Relaxed point defects in HfTeSe4 (P2/m)

Each is one defect in a periodic cell, named by the atoms that it adds and removes. Nearby atoms may have rearranged, and its site needn't be the most stable one. Unless it was free, the lattice is the bulk crystal's, which may come from another functional.

Se in place of one Hf atom (Hf7Se33Te8, charge -6), loosely relaxed in r2SCAN+rVV10:
48
Lattice="-6.1078 7.6727 -6.772 -6.1078 -7.6727 -6.772 -6.2315 7.6727 6.8097" pbc="T T T"
Se -10.127 -0.088 -11.21
Te -11.58 2.005 -10.977
Se -13.75 3.787 -8.945
Se -10.748 5.721 -7.758
Se -10.671 -1.944 -7.703
Se -10.606 1.889 -7.611
Hf -12.171 -0.029 -6.845
Hf -12.255 3.66 -6.807
Hf -6.126 3.729 -6.728
Hf -12.272 7.656 -6.733
Se -7.655 7.866 -6.568
Se -8.041 5.074 -5.776
Se -7.549 -1.985 -5.661
Se -7.627 1.688 -5.706
Se -13.761 5.703 -5.645
Se -10.643 7.742 -4.68
Se -4.557 3.81 -4.631
Se -4.502 0.01 -4.543
Se -10.717 3.736 -4.543
Se -10.751 -0.054 -4.441
Te -6.487 6.575 -3.96
Te -6.156 2.137 -3.384
Te -12.237 5.692 -3.315
Te -12.301 9.556 -3.346
Te -6.273 -1.894 -3.227
Te -12.265 1.888 -3.236
Se -7.781 -0.023 -2.103
Se -7.761 3.852 -2.137
Se -13.938 11.358 -2.112
Se -13.778 3.934 -2.045
Se -13.81 7.581 -2.005
Se -7.746 7.809 -2.028
Se -10.786 1.836 -1.092
Se -4.705 1.96 -1.073
Se -10.747 9.498 -1.052
Se -10.695 5.668 -1.005
Se -10.899 13.317 -0.95
Hf -6.214 3.985 -0.067
Hf -12.167 7.587 0.124
Hf -12.115 3.662 0.162
Se -2.055 2.498 0.738
Se -7.704 9.528 1.039
Se -7.695 1.892 1.081
Se -7.686 5.803 1.074
Se -10.42 4.185 2.16
Se -4.703 3.864 2.25
Te -6.202 5.742 3.632
Se -8.112 7.716 4.584

Se in place of one Hf atom (Hf7Se33Te8, charge -1, atomic moments summing to 0.7 μB), relaxed in r2SCAN+rVV10:
48
Lattice="-6.1078 7.6727 -6.772 -6.1078 -7.6727 -6.772 -6.2315 7.6727 6.8097" pbc="T T T"
Se -10.451 -0.004 -11.132
Te -12.127 1.879 -10.193
Se -13.817 3.837 -8.926
Se -10.707 -1.924 -7.764
Se -10.703 1.921 -7.763
Se -10.72 5.762 -7.819
Hf -12.273 3.822 -6.756
Se -7.59 -5.78 -5.721
Se -7.654 -1.929 -5.701
Se -7.659 1.923 -5.702
Se -13.827 5.756 -5.691
Se -7.593 5.779 -5.719
Se -4.495 -3.796 -4.626
Se -4.556 0.003 -4.627
Se -10.722 3.838 -4.587
Se -4.502 3.79 -4.626
Se -10.695 7.675 -4.604
Se -10.778 -0.003 -4.539
Te -6.139 -1.933 -3.361
Te -6.147 1.93 -3.359
Te -12.297 5.743 -3.38
Te -6.025 5.791 -3.421
Te -12.302 9.602 -3.378
Te -12.415 1.882 -3.32
Se -7.722 3.834 -2.155
Se -7.664 7.674 -2.202
Se -7.746 -0.005 -2.137
Se -13.938 3.88 -2.113
Se -13.887 7.667 -2.111
Se -13.945 11.466 -2.112
Se -10.847 1.893 -1.023
Se -4.618 1.914 -1.048
Se -10.783 5.747 -1.038
Se -10.784 9.602 -1.04
Se -10.851 13.45 -1.019
Se -12.335 -0.004 0.034
Hf -6.168 -0.001 0.017
Hf -6.173 3.85 0.015
Hf -12.333 3.853 0.036
Hf -12.335 7.672 0.035
Hf -6.169 7.673 0.017
Hf -12.339 11.488 0.036
Se -7.743 5.749 1.024
Se -7.738 9.596 1.025
Se -7.723 1.91 1.081
Se -4.629 3.835 2.187
Te -6.319 5.795 3.453
Se -7.991 7.677 4.395

Se in place of one Hf atom (Hf7Se33Te8, charge -3, atomic moments summing to 0.7 μB), loosely relaxed in r2SCAN+rVV10:
48
Lattice="-6.1078 7.6727 -6.772 -6.1078 -7.6727 -6.772 -6.2315 7.6727 6.8097" pbc="T T T"
Se -10.557 -0.107 -11.389
Te -12.047 1.775 -10.351
Se -13.751 3.794 -8.954
Se -10.712 5.723 -7.789
Se -10.705 -1.932 -7.732
Se -10.638 1.88 -7.611
Hf -12.257 3.723 -6.769
Hf -12.27 0.006 -6.738
Se -7.995 -5.128 -5.869
Se -7.599 -1.869 -5.688
Se -7.614 1.824 -5.688
Se -13.784 5.748 -5.707
Se -7.759 5.317 -5.525
Se -4.459 -3.834 -4.7
Se -4.488 0.001 -4.619
Se -10.708 3.828 -4.582
Se -4.454 3.768 -4.65
Se -10.652 7.744 -4.649
Se -10.717 -0.027 -4.493
Te -6.012 5.77 -3.49
Te -6.095 -1.998 -3.363
Te -6.125 1.915 -3.376
Te -12.27 5.761 -3.423
Te -12.306 9.563 -3.348
Te -12.216 1.903 -3.199
Se -7.702 -0.04 -2.161
Se -13.867 3.948 -2.195
Se -7.607 7.659 -2.236
Se -7.719 3.808 -2.148
Se -13.883 7.671 -2.104
Se -13.923 11.443 -2.088
Se -10.721 5.812 -1.081
Se -10.743 9.57 -1.062
Se -10.821 1.948 -1.023
Se -4.661 1.969 -1.035
Se -10.826 13.385 -1.004
Hf -12.251 3.897 -0.077
Hf -6.135 0.018 0
Hf -6.25 3.92 0.017
Hf -12.265 7.667 0.039
Hf -12.303 11.475 0.011
Se -1.556 0.206 0.136
Se -7.718 1.89 1.087
Se -7.727 5.782 1.071
Se -7.717 9.57 1.055
Se -4.662 3.892 2.224
Te -6.115 5.752 3.61
Se -8.078 7.778 4.633

Se in place of one Hf atom (Hf7Se33Te8, charge -5, atomic moments summing to 0.6 μB), loosely relaxed in r2SCAN+rVV10:
48
Lattice="-6.1078 7.6727 -6.772 -6.1078 -7.6727 -6.772 -6.2315 7.6727 6.8097" pbc="T T T"
Se -10.354 -0.182 -11.395
Te -11.848 1.907 -11.144
Se -13.727 3.837 -8.982
Se -10.671 -1.965 -7.684
Se -10.644 1.866 -7.701
Se -10.7 5.769 -7.737
Hf -12.26 0.017 -6.891
Hf -12.203 3.69 -6.832
Hf -12.284 7.658 -6.72
Se -8.293 -4.874 -5.973
Se -7.925 8.165 -6.048
Se -7.571 1.831 -5.75
Se -13.784 5.694 -5.702
Se -7.544 -1.863 -5.638
Se -7.636 5.382 -5.53
Se -4.217 -3.643 -4.574
Se -4.458 0.029 -4.596
Se -4.424 3.748 -4.621
Se -10.727 3.792 -4.576
Se -10.731 7.777 -4.593
Se -10.789 -0.064 -4.517
Te -6.052 5.876 -3.45
Te -6.148 1.944 -3.42
Te -12.276 5.656 -3.353
Te -6.176 -1.959 -3.286
Te -12.406 9.555 -3.317
Te -12.317 1.802 -3.22
Se -7.623 7.636 -2.276
Se -7.727 3.808 -2.178
Se -7.736 -0.022 -2.15
Se -13.809 3.898 -2.048
Se -13.878 7.587 -2.002
Se -13.954 11.472 -1.961
Se -10.788 1.889 -1.111
Se -4.724 1.926 -1.06
Se -10.729 9.525 -1.131
Se -10.795 13.352 -1.089
Se -10.721 5.695 -1.039
Hf -6.265 3.912 0.011
Hf -12.187 11.503 0.039
Hf -12.16 3.691 0.141
Hf -12.174 7.622 0.071
Se -7.713 9.555 0.936
Se -7.749 5.787 1.02
Se -7.778 1.886 1.064
Se -4.789 3.847 2.247
Te -6.28 5.789 3.592
Se -7.914 7.708 4.598

Hf in place of one Se atom (Hf9Se31Te8, charge +2), loosely relaxed in r2SCAN+rVV10:
48
Lattice="-6.1078 7.6727 -6.772 -6.1078 -7.6727 -6.772 -6.2315 7.6727 6.8097" pbc="T T T"
Se -10.609 -0.004 -11.285
Te -11.909 1.834 -9.67
Se -13.887 3.768 -8.961
Se -7.854 -0.042 -8.7
Se -7.914 3.822 -8.671
Se -16.908 5.84 -7.91
Se -10.934 5.766 -7.609
Hf -9.06 1.859 -7.545
Hf -6.091 -7.595 -6.713
Hf -12.774 4.065 -6.723
Hf -6.082 -3.939 -6.647
Se -10.429 3.259 -5.789
Se -7.306 1.92 -5.689
Se -7.587 5.756 -5.654
Se -7.607 -1.912 -5.648
Se -14.159 5.881 -5.622
Se -10.436 0.838 -5.424
Se -4.522 3.86 -4.554
Se -10.862 7.69 -4.598
Se -4.503 -3.842 -4.504
Se -4.508 -0.042 -4.549
Te -12.311 5.547 -3.57
Te -6.119 -1.98 -3.407
Te -6.099 5.757 -3.39
Te -12.322 9.566 -3.303
Te -6.085 1.89 -3.145
Te -12.643 2.043 -3.132
Se -7.826 0.023 -2.218
Se -7.802 3.801 -2.224
Se -14.013 3.891 -2.072
Se -7.731 7.715 -2.101
Se -10.816 5.659 -1.145
Se -10.733 9.586 -1.114
Se -10.769 1.939 -1.022
Se -4.691 1.89 -0.944
Se -4.742 5.746 -0.868
Hf -6.441 0.043 0.04
Hf -6.366 3.801 0.017
Hf -12.161 7.551 0.033
Hf -12.182 11.632 0.002
Hf -6.492 7.473 0.122
Se -1.558 1.903 0.932
Se -7.9 1.949 1.116
Se -7.99 5.659 1.098
Se -7.837 9.594 1.13
Se -4.713 3.741 2.154
Te -6.154 5.896 3.119
Se -7.784 7.657 4.585

Hf in place of one Se atom (Hf9Se31Te8, charge +4), loosely relaxed in r2SCAN+rVV10:
48
Lattice="-6.1078 7.6727 -6.772 -6.1078 -7.6727 -6.772 -6.2315 7.6727 6.8097" pbc="T T T"
Te -12.39 1.741 -10.103
Se -13.78 3.854 -8.893
Se -10.702 -1.9 -7.83
Se -10.686 1.884 -7.817
Se -10.628 5.695 -7.802
Hf -12.161 3.772 -6.779
Hf -6.31 -3.783 -6.653
Hf -12.142 -0.03 -6.703
Hf -6.299 3.787 -6.651
Hf -11.945 7.654 -6.671
Hf -6.166 0.004 -6.646
Se -13.812 5.805 -5.725
Se -7.753 -1.911 -5.581
Se -13.807 1.931 -5.646
Se -7.764 1.917 -5.598
Se -7.838 5.742 -5.6
Se -4.526 0.002 -4.652
Se -4.556 -3.917 -4.618
Se -4.585 3.952 -4.598
Se -10.664 -0.006 -4.535
Se -10.748 3.87 -4.507
Se -10.695 7.66 -4.412
Te -5.957 -2.057 -3.454
Te -12.337 1.946 -3.478
Te -6.161 6.103 -3.464
Te -6.107 2.181 -3.361
Te -12.381 5.769 -3.17
Te -12.362 9.569 -3.169
Se -7.643 -0.029 -2.138
Se -13.954 3.786 -2.095
Se -7.751 3.782 -2.071
Se -13.947 11.543 -2.106
Se -14.006 7.672 -2.049
Se -7.833 7.676 -2.039
Se -4.548 1.972 -1.027
Se -10.889 5.714 -0.983
Se -10.875 9.624 -0.962
Se -10.964 13.535 -0.767
Se -10.96 1.791 -0.723
Hf -9.129 -0.018 -0.175
Hf -0.528 -0.002 -0.141
Hf -6.102 3.867 -0.031
Se -7.7 1.823 1.077
Se -7.713 5.738 1.119
Se -1.74 1.93 1.184
Se -4.649 3.799 2.252
Te -6.231 5.707 3.29
Se -7.983 7.672 4.509

Hf in place of one Se atom (Hf9Se31Te8, charge +6), relaxed in r2SCAN+rVV10:
48
Lattice="-6.1078 7.6727 -6.772 -6.1078 -7.6727 -6.772 -6.2315 7.6727 6.8097" pbc="T T T"
Te -12.41 1.897 -10.007
Se -13.788 3.704 -8.911
Se -10.625 -1.897 -7.784
Se -10.629 1.893 -7.798
Se -10.617 5.709 -7.849
Hf -6.334 0.008 -6.789
Hf -6.389 -3.789 -6.669
Hf -12.072 3.778 -6.723
Hf -6.374 3.806 -6.669
Hf -11.933 7.663 -6.699
Hf -12.101 -0.005 -6.633
Se -13.787 5.795 -5.789
Se -7.805 -1.9 -5.586
Se -13.766 1.947 -5.636
Se -7.803 1.909 -5.594
Se -7.855 5.749 -5.541
Se -4.542 0.002 -4.701
Se -4.575 -3.845 -4.635
Se -4.565 3.846 -4.63
Se -10.635 0.001 -4.482
Se -10.708 3.893 -4.481
Se -10.702 7.67 -4.416
Te -5.952 -1.998 -3.487
Te -5.959 2.002 -3.487
Te -12.339 1.948 -3.449
Te -12.366 5.764 -3.198
Te -6.279 5.776 -3.228
Te -12.358 9.585 -3.193
Se -7.668 0.006 -2.157
Se -13.974 3.776 -2.13
Se -7.676 3.976 -2.145
Se -14.067 7.677 -2.146
Se -13.97 11.567 -2.128
Se -7.797 7.67 -1.969
Se -4.514 1.957 -1.079
Se -10.95 5.728 -0.972
Se -10.94 9.616 -0.968
Se -11.005 1.789 -0.671
Se -10.998 13.56 -0.686
Hf -9.117 0.004 -0.189
Hf -0.579 0.005 -0.157
Hf -5.969 3.872 0.051
Se -7.674 1.878 0.992
Se -7.655 5.722 1.132
Se -1.766 1.922 1.224
Se -4.595 3.783 2.29
Te -6.23 5.725 3.322
Se -7.993 7.671 4.46

Hf in place of one Se atom (Hf9Se31Te8, charge -2), loosely relaxed in r2SCAN+rVV10:
48
Lattice="-6.1078 7.6727 -6.772 -6.1078 -7.6727 -6.772 -6.2315 7.6727 6.8097" pbc="T T T"
Hf -12.241 0.109 -13.443
Se -10.649 -0.06 -11.437
Se -14.08 4.016 -9.05
Te -11.304 1.926 -8.604
Se -8.174 0.523 -8.445
Se -10.879 5.765 -7.915
Se -16.861 5.89 -7.938
Hf -12.619 3.927 -6.969
Hf -6.152 -3.989 -6.65
Hf -9.695 1.619 -6.468
Se -7.682 -1.952 -5.853
Se -7.608 5.699 -5.876
Se -7.261 1.997 -5.691
Se -13.817 5.793 -5.579
Se -10.588 3.622 -5.112
Se -10.77 -0.061 -4.951
Se -4.608 -0.025 -4.734
Se -4.443 3.878 -4.663
Se -10.719 7.747 -4.71
Se -4.564 -3.82 -4.627
Te -6.176 -2.092 -3.507
Te -12.335 1.984 -3.471
Te -6.141 5.891 -3.516
Te -12.267 9.561 -3.477
Te -5.989 1.874 -3.28
Te -12.095 5.898 -3.091
Se -7.747 0.084 -2.278
Se -7.791 3.763 -2.273
Se -7.984 7.507 -2.332
Se -13.797 3.853 -2.219
Se -13.882 11.52 -2.143
Se -10.724 9.555 -1.202
Se -10.799 1.916 -1.074
Se -4.835 5.74 -1.1
Se -4.666 1.918 -0.918
Se -10.648 5.643 -0.891
Hf -6.615 7.583 -0.251
Hf -12.316 7.535 -0.197
Hf -6.414 3.792 -0.11
Hf -6.365 -0.04 -0.042
Hf -12.034 11.641 -0.032
Se -7.879 1.893 1.049
Se -1.595 1.884 1.016
Se -7.882 5.699 1.109
Se -7.87 9.598 1.05
Se -4.767 3.799 2.132
Te -6.411 5.717 3.465
Se -7.822 7.78 4.562

Hf in place of one Se atom (Hf9Se31Te8, charge -4), loosely relaxed in r2SCAN+rVV10:
48
Lattice="-6.1078 7.6727 -6.772 -6.1078 -7.6727 -6.772 -6.2315 7.6727 6.8097" pbc="T T T"
Te -11.049 1.699 -10.794
Se -13.793 3.748 -8.939
Se -10.799 5.683 -7.864
Se -10.572 1.776 -7.465
Se -10.637 -2.002 -7.441
Se -16.683 6.351 -6.878
Hf -6.396 -3.811 -6.78
Hf -12.188 3.556 -6.847
Hf -6.156 0.007 -6.731
Hf -6.389 7.886 -6.197
Se -7.953 5.751 -6.019
Se -7.609 2.065 -5.805
Se -7.781 -1.765 -5.694
Se -13.715 5.627 -5.653
Se -4.477 -3.553 -4.894
Se -4.61 -0.026 -4.786
Se -4.592 3.77 -4.807
Hf -15.457 7.417 -4.761
Se -10.702 7.671 -4.655
Se -10.724 3.764 -4.562
Se -10.876 -0.153 -4.336
Te -5.665 6.389 -3.647
Te -6.194 2.139 -3.488
Te -12.316 9.517 -3.396
Te -6.341 -2.018 -3.292
Te -12.379 1.68 -3.257
Te -12.189 5.607 -3.345
Se -14.162 7.51 -2.361
Se -7.71 3.865 -2.267
Se -14.003 3.901 -2.198
Se -7.438 7.724 -2.25
Se -7.774 -0.043 -2.147
Se -14.167 11.255 -2.108
Se -10.919 9.691 -1.176
Se -4.741 1.922 -1.033
Se -10.876 5.802 -1.05
Se -11.03 1.991 -0.948
Hf -6.157 -0.029 -0.082
Hf -6.27 4.005 -0.093
Hf -12.419 11.833 -0.116
Hf -6.216 7.569 0.03
Se -7.867 5.705 0.841
Se -7.933 1.705 0.991
Se -7.772 9.523 0.993
Se -1.871 2.191 1.064
Se -4.845 3.786 2.247
Te -6.427 5.497 3.876
Se -7.797 7.657 4.938

Hf in place of one Se atom (Hf9Se31Te8, charge +3, atomic moments summing to 0.7 μB), loosely relaxed in r2SCAN+rVV10:
48
Lattice="-6.1078 7.6727 -6.772 -6.1078 -7.6727 -6.772 -6.2315 7.6727 6.8097" pbc="T T T"
Te -12.391 1.772 -10.074
Se -13.794 3.847 -8.903
Se -10.696 1.905 -7.81
Se -10.634 5.729 -7.799
Hf -12.185 3.82 -6.773
Hf -6.294 -3.793 -6.657
Hf -12.134 -0.031 -6.702
Hf -6.294 3.793 -6.653
Hf -12.147 7.654 -6.706
Hf -6.183 0.003 -6.644
Se -13.854 5.714 -5.69
Se -7.734 -1.918 -5.591
Se -13.795 1.917 -5.64
Se -7.753 1.92 -5.609
Se -7.826 5.76 -5.618
Se -4.549 -3.907 -4.604
Se -4.533 0.001 -4.639
Se -4.588 3.952 -4.581
Se -10.646 -0.01 -4.548
Se -10.74 3.863 -4.517
Se -10.715 7.655 -4.467
Te -12.329 1.937 -3.47
Te -6.142 6.109 -3.475
Te -5.925 -2.034 -3.42
Te -6.105 2.189 -3.307
Te -12.337 5.793 -3.194
Te -12.32 9.544 -3.202
Se -7.706 -0.037 -2.19
Se -13.923 3.786 -2.099
Se -7.78 3.774 -2.06
Se -13.987 7.673 -2.058
Se -13.916 11.539 -2.111
Se -7.825 7.679 -2.038
Se -4.614 5.752 -1.064
Se -4.557 1.94 -1.023
Se -10.876 5.724 -0.983
Se -10.871 9.617 -0.959
Se -10.946 13.517 -0.768
Se -10.935 1.805 -0.721
Hf -0.484 -0.003 -0.155
Hf -9.095 -0.027 -0.123
Hf -6.131 3.822 -0.032
Se -7.745 1.899 1.115
Se -7.705 5.748 1.117
Se -1.72 1.918 1.177
Se -4.637 3.803 2.241
Te -6.22 5.707 3.289
Se -7.98 7.67 4.519

Hf in place of one Se atom (Hf9Se31Te8, charge +5, atomic moments summing to 0.5 μB), loosely relaxed in r2SCAN+rVV10:
48
Lattice="-6.1078 7.6727 -6.772 -6.1078 -7.6727 -6.772 -6.2315 7.6727 6.8097" pbc="T T T"
Te -12.37 1.754 -10.096
Se -13.765 3.751 -8.896
Se -10.644 -1.901 -7.816
Se -10.645 1.895 -7.824
Se -10.608 5.707 -7.834
Hf -12.096 3.779 -6.755
Hf -6.38 -3.79 -6.669
Hf -12.099 -0.008 -6.671
Hf -6.28 0.007 -6.73
Hf -6.36 3.807 -6.666
Hf -11.926 7.663 -6.7
Se -13.79 5.821 -5.767
Se -7.795 -1.914 -5.573
Se -13.756 1.94 -5.646
Se -7.792 1.922 -5.584
Se -7.86 5.752 -5.558
Se -4.559 0.001 -4.689
Se -4.607 -3.891 -4.633
Se -4.595 3.894 -4.622
Se -10.635 0.003 -4.5
Se -10.729 3.895 -4.483
Se -10.711 7.667 -4.41
Te -5.992 -2.043 -3.437
Te -12.331 1.947 -3.445
Te -6.002 2.05 -3.437
Te -6.244 5.927 -3.323
Te -12.386 5.768 -3.191
Te -12.376 9.579 -3.188
Se -7.659 0.005 -2.139
Se -13.977 3.772 -2.126
Se -7.657 3.928 -2.128
Se -14.061 7.677 -2.107
Se -13.965 11.572 -2.124
Se -7.824 7.671 -1.978
Se -4.509 1.961 -1.065
Se -10.947 5.716 -0.966
Se -10.937 9.626 -0.961
Se -10.988 1.798 -0.699
Se -10.98 13.552 -0.712
Hf -9.127 0.007 -0.173
Hf -0.543 0.004 -0.139
Hf -5.998 3.871 0.018
Se -7.676 1.853 1.015
Se -7.648 5.73 1.126
Se -1.767 1.917 1.211
Se -4.614 3.78 2.286
Te -6.216 5.727 3.325
Se -7.979 7.67 4.488

Hf in place of one Se atom (Hf9Se31Te8, charge -1, atomic moments summing to 0.7 μB), loosely relaxed in r2SCAN+rVV10:
48
Lattice="-6.1078 7.6727 -6.772 -6.1078 -7.6727 -6.772 -6.2315 7.6727 6.8097" pbc="T T T"
Hf -12.195 0.101 -13.446
Se -10.64 -0.071 -11.416
Se -13.851 3.755 -9.019
Te -11.408 1.984 -8.706
Se -8.295 0.581 -8.517
Se -16.806 5.821 -7.935
Se -10.845 5.812 -7.91
Hf -12.545 4.017 -6.805
Hf -6.155 -3.995 -6.661
Hf -9.744 1.688 -6.556
Se -7.596 5.712 -5.889
Se -7.721 -1.991 -5.825
Se -7.332 1.974 -5.699
Se -13.874 5.832 -5.616
Se -10.556 3.654 -5.092
Se -10.747 -0.004 -4.995
Se -4.639 -0.026 -4.773
Se -4.519 -3.792 -4.676
Se -10.726 7.739 -4.7
Se -4.472 3.843 -4.639
Te -6.09 -2.038 -3.544
Te -6.148 5.873 -3.51
Te -12.259 9.563 -3.498
Te -12.333 1.967 -3.422
Te -6.041 1.878 -3.282
Te -12.129 5.913 -3.047
Se -7.767 0.031 -2.274
Se -7.802 3.774 -2.258
Se -7.993 7.499 -2.302
Se -13.823 3.847 -2.205
Se -13.856 11.544 -2.162
Se -10.791 9.515 -1.182
Se -10.767 1.919 -1.052
Se -4.839 5.748 -1.101
Se -4.669 1.939 -0.949
Se -10.688 5.673 -0.872
Hf -12.448 7.523 -0.233
Hf -6.626 7.547 -0.217
Hf -6.355 -0.01 -0.056
Hf -6.414 3.79 -0.097
Hf -12.062 11.626 -0.027
Se -7.882 1.901 1.04
Se -1.561 1.857 1.027
Se -7.876 5.691 1.134
Se -7.817 9.617 1.072
Se -4.73 3.785 2.139
Te -6.342 5.72 3.458
Se -7.79 7.774 4.559

Hf in place of one Se atom (Hf9Se31Te8, charge -3, atomic moments summing to 0.6 μB), loosely relaxed in r2SCAN+rVV10:
48
Lattice="-6.1078 7.6727 -6.772 -6.1078 -7.6727 -6.772 -6.2315 7.6727 6.8097" pbc="T T T"
Te -11.12 1.646 -10.751
Se -13.796 3.759 -8.94
Se -10.788 5.685 -7.833
Se -10.599 1.773 -7.477
Hf -12.192 3.577 -6.858
Se -16.666 6.344 -6.883
Hf -6.364 -3.787 -6.798
Hf -6.157 0.031 -6.697
Hf -6.39 7.945 -6.352
Se -7.59 2.104 -5.795
Se -7.791 5.799 -5.828
Se -7.792 -1.767 -5.69
Se -13.716 5.643 -5.631
Se -4.474 -3.619 -4.87
Se -4.603 -0.02 -4.752
Hf -15.521 7.393 -4.764
Se -4.537 3.778 -4.749
Se -10.72 3.737 -4.568
Se -10.75 7.7 -4.637
Se -10.864 -0.141 -4.407
Te -6.186 2.096 -3.457
Te -5.69 6.199 -3.518
Te -12.355 9.541 -3.385
Te -6.329 -2.023 -3.306
Te -12.353 1.713 -3.311
Te -12.195 5.604 -3.333
Se -14.153 7.505 -2.375
Se -7.474 7.723 -2.286
Se -7.789 -0.047 -2.168
Se -7.761 3.813 -2.249
Se -13.99 3.887 -2.203
Se -14.146 11.328 -2.032
Se -10.882 9.673 -1.186
Se -4.748 1.932 -1.01
Se -10.992 2.02 -0.994
Se -10.882 5.833 -1.021
Se -4.576 5.674 -0.792
Hf -6.171 -0.033 -0.088
Hf -6.33 3.983 -0.1
Hf -12.32 11.812 -0.122
Hf -6.269 7.588 -0.003
Se -7.89 5.71 0.838
Se -7.967 1.685 1.014
Se -1.842 2.209 1.044
Se -7.78 9.534 1
Se -4.846 3.792 2.203
Te -6.372 5.518 3.831
Se -7.812 7.66 4.881

Hf in place of one Se atom (Hf9Se31Te8, charge -5, atomic moments summing to 0.6 μB), loosely relaxed in r2SCAN+rVV10:
48
Lattice="-6.1078 7.6727 -6.772 -6.1078 -7.6727 -6.772 -6.2315 7.6727 6.8097" pbc="T T T"
Te -11.081 1.622 -10.726
Se -13.778 3.72 -8.965
Se -10.801 5.672 -7.853
Se -10.635 1.74 -7.465
Se -16.663 6.351 -6.978
Hf -6.376 -3.813 -6.773
Hf -6.174 0.014 -6.75
Hf -12.223 3.549 -6.844
Hf -6.315 7.86 -6.167
Se -7.885 5.76 -5.923
Se -7.632 2.079 -5.838
Se -7.777 -1.767 -5.699
Se -13.706 5.649 -5.668
Se -4.524 -3.526 -4.853
Se -4.622 -0.005 -4.793
Se -4.613 3.717 -4.811
Hf -15.472 7.404 -4.772
Se -10.708 7.69 -4.667
Se -10.714 3.752 -4.583
Se -10.904 -0.156 -4.363
Te -5.416 6.343 -3.624
Te -6.235 2.106 -3.494
Te -12.259 9.553 -3.396
Te -6.306 -2.029 -3.311
Te -12.333 1.689 -3.266
Te -12.191 5.598 -3.343
Se -14.116 7.531 -2.361
Se -7.707 3.898 -2.303
Se -13.993 3.918 -2.189
Se -7.637 7.73 -2.184
Se -7.794 -0.043 -2.143
Se -14.174 11.271 -2.104
Se -4.731 1.935 -1.077
Se -10.868 5.818 -1.054
Se -10.893 9.7 -1.148
Se -10.983 2.017 -0.916
Se -4.58 5.674 -0.62
Hf -6.171 0.007 -0.107
Hf -6.331 3.982 -0.09
Hf -6.364 7.559 -0.063
Hf -12.412 11.838 -0.136
Se -7.925 5.66 0.868
Se -7.879 1.746 1.002
Se -1.841 2.168 1.037
Se -7.781 9.548 1.075
Se -4.824 3.81 2.209
Te -6.43 5.505 3.865
Se -7.751 7.663 4.958
